Relaxed structures from a DFT study of As substituting for Si at the coincidence interface of tetragonal WSi2(110) with Ti-terminated TiN(111)

They can include metastable forms and reference structures, such as a clean host or a free molecule. Learned potentials proposed many of the starting structures, and made any amorphous part.

A periodic cell (AsN27Si47Ti36W24), relaxed in r2SCAN with the first 30 atoms held:
135
Lattice="9.0291 0 0 4.4596 7.8509 0 1.1133 0.648 23.2139" pbc="T T T"
N 1.393 0.815 18.825
N 4.409 0.815 18.827
N 7.416 0.819 18.832
N 2.883 3.438 18.827
N 5.902 3.44 18.822
N 8.902 3.415 18.766
N 4.371 6.05 18.832
N 7.362 6.061 18.766
N 10.405 6.061 18.758
Ti 8.887 5.177 19.726
Ti 10.403 2.574 19.937
Ti 7.372 7.781 19.937
Ti 4.415 2.574 20.029
Ti 7.415 2.587 19.98
Ti 5.908 5.177 19.98
Ti 11.872 5.18 19.973
Ti 10.364 7.771 19.973
Ti 13.375 7.789 20.056
Si 8.938 2.495 22.19
Si 11.162 3.832 22.215
Si 6.611 3.853 22.22
Si 6.58 6.546 22.19
Si 11.195 6.52 22.194
Si 8.841 7.819 22.215
W 6.651 1.257 22.339
W 4.374 5.169 22.339
W 8.888 5.178 22.281
W 2.152 1.257 22.361
Si 4.374 2.55 22.499
Si 13.404 7.806 22.52
Si 6.666 1.261 1.331
W 8.913 2.569 1.344
Si 6.658 3.88 1.291
Si 11.163 3.877 1.333
Si 4.385 5.18 1.331
Si 8.892 5.18 1.283
W 6.633 6.488 1.344
Si 8.88 7.798 1.333
Si 2.137 1.248 1.39
W 4.415 2.574 1.372
W 11.132 6.484 1.374
Si 13.414 7.812 1.397
W 1.029 0.603 3.634
W 5.541 0.603 3.623
Si 3.29 1.919 3.625
Si 7.799 1.922 3.609
Si 5.518 3.216 3.619
Si 10.025 3.219 3.608
W 3.257 4.527 3.623
W 7.774 4.529 3.609
Si 5.52 5.839 3.609
Si 10.02 5.836 3.618
Si 7.747 7.133 3.608
Si 12.256 7.138 3.621
Si 6.669 3.886 5.829
Si 6.655 1.248 5.889
Si 2.152 1.257 5.885
W 4.401 2.566 5.897
W 8.913 2.565 5.892
Si 11.177 3.874 5.896
Si 4.368 5.176 5.889
Si 8.883 5.174 5.88
W 6.629 6.489 5.892
W 11.141 6.488 5.881
Si 8.885 7.811 5.896
Si 13.403 7.805 5.883
W 1.036 0.607 8.138
W 7.766 4.524 8.137
Si 10.029 5.841 8.118
Si 12.238 7.127 8.115
W 5.537 0.608 8.167
Si 3.234 1.887 8.233
Si 7.83 1.879 8.178
As 5.518 3.215 8.224
Si 10.033 3.228 8.179
W 3.261 4.52 8.167
Si 5.498 5.886 8.178
Si 7.759 7.135 8.179
Si 8.918 5.194 10.229
Si 13.369 7.785 10.215
W 4.383 2.554 10.44
W 8.909 2.574 10.388
W 6.634 6.481 10.388
W 11.132 6.483 10.358
Si 11.151 3.912 10.532
Si 8.905 7.769 10.531
Si 2.083 1.217 10.554
Si 6.71 1.189 10.568
Si 6.714 3.912 10.599
Si 4.345 5.252 10.568
Ti 8.865 5.166 12.701
Ti 13.406 7.809 12.677
Ti 7.388 2.563 12.78
Ti 10.449 2.566 12.77
Ti 5.872 5.167 12.78
Ti 11.913 5.172 12.804
Ti 7.388 7.826 12.769
Ti 10.375 7.813 12.804
Ti 4.408 2.573 12.999
N 8.922 1.695 13.908
N 7.388 4.306 13.931
N 10.405 4.308 13.914
N 5.876 6.929 13.908
N 8.88 6.927 13.914
N 11.897 6.93 13.912
N 2.889 1.687 13.976
N 5.927 1.683 13.971
N 4.386 4.332 13.972
Ti 1.404 0.823 15.123
Ti 7.417 0.817 15.135
Ti 8.911 3.442 15.081
Ti 10.383 6.049 15.087
Ti 4.368 6.052 15.135
Ti 7.39 6.056 15.081
Ti 4.409 0.804 15.164
Ti 2.872 3.444 15.165
Ti 5.911 3.446 15.167
N 8.89 5.179 16.33
N 7.415 2.549 16.37
N 10.409 2.549 16.369
N 4.401 2.566 16.41
N 5.874 5.196 16.371
N 11.911 5.197 16.37
N 7.353 7.799 16.369
N 10.397 7.798 16.37
N 13.39 7.799 16.371
Ti 2.906 1.696 17.649
Ti 8.921 1.694 17.608
Ti 7.375 4.297 17.574
Ti 10.423 4.303 17.573
Ti 5.873 6.927 17.608
Ti 8.885 6.945 17.574
Ti 11.886 6.922 17.616
Ti 5.902 1.691 17.664
Ti 4.382 4.304 17.664

A slab (AsN27Si47Ti36W24, net moment 4.4 μB), relaxed in r2SCAN with the first 30 atoms held:
135
Lattice="9.0291 0 0 4.4596 7.8509 0 0 0 33.88" pbc="T T F"
N 1.391 0.818 12.52
N 4.408 0.818 12.522
N 7.414 0.821 12.527
N 2.881 3.44 12.522
N 5.901 3.442 12.517
N 8.901 3.417 12.461
N 4.369 6.053 12.527
N 7.361 6.063 12.461
N 10.404 6.063 12.454
Ti 8.886 5.18 13.422
Ti 10.402 2.576 13.632
Ti 7.371 7.783 13.632
Ti 4.413 2.576 13.725
Ti 7.414 2.59 13.675
Ti 5.907 5.179 13.675
Ti 11.871 5.183 13.668
Ti 10.363 7.774 13.668
Ti 13.374 7.792 13.751
Si 8.937 2.497 15.885
Si 11.16 3.834 15.91
Si 6.61 3.855 15.916
Si 6.579 6.549 15.885
Si 11.193 6.523 15.89
Si 8.839 7.822 15.91
W 6.65 1.259 16.034
W 4.373 5.172 16.034
W 8.887 5.18 15.976
W 2.151 1.26 16.056
Si 4.372 2.553 16.194
Si 13.402 7.808 16.215
As 8.935 3.417 4.607
Ti 4.398 2.569 6.511
Ti 7.423 2.58 6.487
Ti 10.405 2.58 6.489
Ti 5.87 5.192 6.5
Ti 8.895 5.161 6.486
Ti 11.916 5.188 6.497
Ti 7.373 7.805 6.511
Ti 10.382 7.805 6.508
Ti 13.391 7.791 6.494
N 2.92 1.681 7.615
N 5.889 1.683 7.613
N 8.917 1.688 7.603
N 4.384 4.314 7.612
N 7.388 4.314 7.599
N 10.409 4.314 7.601
N 5.868 6.93 7.608
N 11.895 6.929 7.607
N 8.881 6.952 7.607
Ti 1.402 0.822 8.823
Ti 4.41 0.822 8.82
Ti 7.414 0.824 8.828
Ti 2.885 3.434 8.822
Ti 5.895 3.434 8.822
Ti 8.903 3.435 8.795
Ti 4.372 6.055 8.824
Ti 7.383 6.058 8.803
Ti 10.388 6.059 8.803
N 8.891 5.184 10.043
N 4.398 2.568 10.086
N 7.401 2.554 10.063
N 10.418 2.554 10.063
N 5.873 5.185 10.061
N 11.91 5.186 10.062
N 7.359 7.806 10.066
N 10.389 7.807 10.067
N 13.387 7.802 10.069
Ti 2.906 1.699 11.335
Ti 5.899 1.695 11.349
Ti 8.918 1.698 11.309
Ti 4.381 4.304 11.345
Ti 7.373 4.298 11.266
Ti 10.42 4.303 11.267
Ti 5.872 6.927 11.31
Ti 8.883 6.947 11.27
Ti 11.882 6.922 11.313
Si 5.532 0.597 18.247
Si 7.78 1.913 18.247
W 10.027 3.219 18.248
Si 3.245 4.527 18.247
Si 7.77 4.53 18.206
Si 5.5 5.832 18.247
Si 10.005 5.831 18.204
W 7.745 7.14 18.248
Si 1.034 0.61 18.314
Si 3.252 1.901 18.305
W 5.528 3.226 18.279
W 12.244 7.135 18.282
W 2.141 1.254 20.543
W 6.657 1.254 20.529
Si 4.398 2.568 20.544
Si 8.909 2.574 20.529
Si 6.641 3.874 20.539
Si 11.141 3.873 20.525
W 4.371 5.181 20.529
W 8.887 5.181 20.519
Si 6.631 6.487 20.529
Si 11.131 6.487 20.543
Si 8.863 7.787 20.525
Si 13.371 7.791 20.547
Si 1.018 0.601 22.817
Si 5.531 0.598 22.81
Si 3.261 1.906 22.811
Si 7.778 1.908 22.804
W 5.511 3.216 22.781
W 10.033 3.21 22.789
Si 3.245 4.526 22.81
Si 7.773 4.532 22.812
Si 5.493 5.833 22.804
Si 10.003 5.83 22.801
W 12.251 7.139 22.801
W 7.739 7.151 22.789
W 2.139 1.253 25.048
W 6.653 1.261 25.032
W 4.375 5.175 25.032
W 8.861 5.166 24.997
Si 4.384 2.56 25.072
Si 8.912 2.569 25.099
Si 6.644 3.876 25.071
Si 11.131 3.902 25.123
Si 6.628 6.493 25.099
Si 11.118 6.479 25.131
Si 8.883 7.764 25.123
Si 13.365 7.787 25.108
W 5.532 3.228 27.177
W 10.047 3.219 27.246
W 12.243 7.134 27.239
W 7.753 7.159 27.246
Si 1.039 0.613 27.346
Si 5.552 0.668 27.385
Si 3.284 1.92 27.351
Si 7.736 1.917 27.352
Si 3.316 4.511 27.385
Si 7.813 4.556 27.353
Si 5.481 5.792 27.352

A slab (AsN27Si47Ti36W24, net moment 5.3 μB), relaxed in r2SCAN with the first 30 atoms held:
135
Lattice="9.0291 0 0 4.4596 7.8509 0 0 0 33.88" pbc="T T F"
N 1.391 0.818 12.52
N 4.408 0.818 12.522
N 7.414 0.821 12.527
N 2.881 3.44 12.522
N 5.901 3.442 12.517
N 8.901 3.417 12.461
N 4.369 6.053 12.527
N 7.361 6.063 12.461
N 10.404 6.063 12.454
Ti 8.886 5.18 13.422
Ti 10.402 2.576 13.632
Ti 7.371 7.783 13.632
Ti 4.413 2.576 13.725
Ti 7.414 2.59 13.675
Ti 5.907 5.179 13.675
Ti 11.871 5.183 13.668
Ti 10.363 7.774 13.668
Ti 13.374 7.792 13.751
Si 8.937 2.497 15.885
Si 11.16 3.834 15.91
Si 6.61 3.855 15.916
Si 6.579 6.549 15.885
Si 11.193 6.523 15.89
Si 8.839 7.822 15.91
W 6.65 1.259 16.034
W 4.373 5.172 16.034
W 8.887 5.18 15.976
W 2.151 1.26 16.056
Si 4.372 2.553 16.194
Si 13.402 7.808 16.215
Ti 4.402 2.57 6.504
Ti 7.403 2.568 6.502
Ti 10.422 2.564 6.503
Ti 5.883 5.18 6.503
Ti 8.898 5.187 6.504
Ti 11.906 5.185 6.503
Ti 7.37 7.808 6.503
Ti 10.382 7.803 6.503
Ti 13.393 7.803 6.501
N 2.9 1.696 7.611
N 5.909 1.693 7.612
N 8.916 1.693 7.607
N 4.384 4.313 7.612
N 7.394 4.311 7.606
N 10.406 4.31 7.604
N 5.869 6.928 7.608
N 8.88 6.931 7.604
N 11.895 6.931 7.609
Ti 1.398 0.821 8.82
Ti 4.408 0.822 8.82
Ti 7.418 0.823 8.826
Ti 2.886 3.438 8.82
Ti 5.894 3.438 8.82
Ti 8.904 3.436 8.802
Ti 4.372 6.055 8.826
Ti 7.379 6.057 8.802
Ti 10.393 6.057 8.802
N 8.891 5.183 10.043
N 4.398 2.567 10.084
N 7.403 2.555 10.063
N 10.416 2.555 10.064
N 5.872 5.187 10.064
N 11.913 5.187 10.065
N 7.36 7.807 10.064
N 10.388 7.808 10.065
N 13.386 7.799 10.071
Ti 2.906 1.699 11.334
Ti 5.899 1.695 11.348
Ti 8.918 1.697 11.312
Ti 4.381 4.303 11.348
Ti 7.373 4.299 11.268
Ti 10.421 4.304 11.27
Ti 5.874 6.928 11.312
Ti 8.883 6.946 11.27
Ti 11.88 6.922 11.316
Si 5.533 0.598 18.247
Si 7.782 1.914 18.247
W 10.028 3.221 18.248
Si 3.246 4.528 18.247
Si 7.772 4.531 18.206
Si 5.501 5.833 18.247
Si 10.007 5.832 18.204
W 7.747 7.141 18.248
Si 1.036 0.611 18.314
Si 3.253 1.901 18.304
W 5.53 3.227 18.278
W 12.246 7.136 18.282
W 2.144 1.256 20.541
W 6.66 1.256 20.529
Si 4.401 2.57 20.541
Si 8.914 2.576 20.53
Si 6.645 3.876 20.537
Si 11.144 3.874 20.526
W 4.375 5.183 20.529
W 8.89 5.183 20.518
Si 6.636 6.49 20.53
Si 11.135 6.489 20.544
Si 8.866 7.788 20.526
Si 13.374 7.792 20.546
Si 1.025 0.605 22.818
Si 5.534 0.602 22.81
Si 3.265 1.909 22.813
Si 7.785 1.909 22.804
W 5.517 3.22 22.779
W 10.038 3.214 22.789
Si 3.249 4.527 22.81
Si 7.782 4.538 22.81
Si 5.497 5.839 22.804
Si 10.006 5.832 22.8
W 12.255 7.141 22.802
W 7.745 7.154 22.789
W 2.15 1.26 25.044
W 6.661 1.264 25.029
Si 6.631 3.868 25.037
W 4.382 5.18 25.029
W 8.861 5.166 25.005
Si 4.39 2.564 25.071
Si 8.924 2.569 25.107
Si 11.131 3.905 25.14
Si 6.634 6.504 25.107
Si 11.137 6.491 25.112
Si 8.886 7.763 25.14
Si 13.384 7.799 25.105
W 5.52 3.221 27.18
W 12.279 7.155 27.23
Si 3.255 1.903 27.346
W 10.038 3.247 27.282
Si 7.727 4.506 27.265
W 7.774 7.137 27.282
Si 1.05 0.62 27.362
Si 5.592 0.659 27.396
Si 7.739 1.893 27.355
Si 3.327 4.549 27.396
Si 5.461 5.807 27.355
As 9.382 5.47 28.626
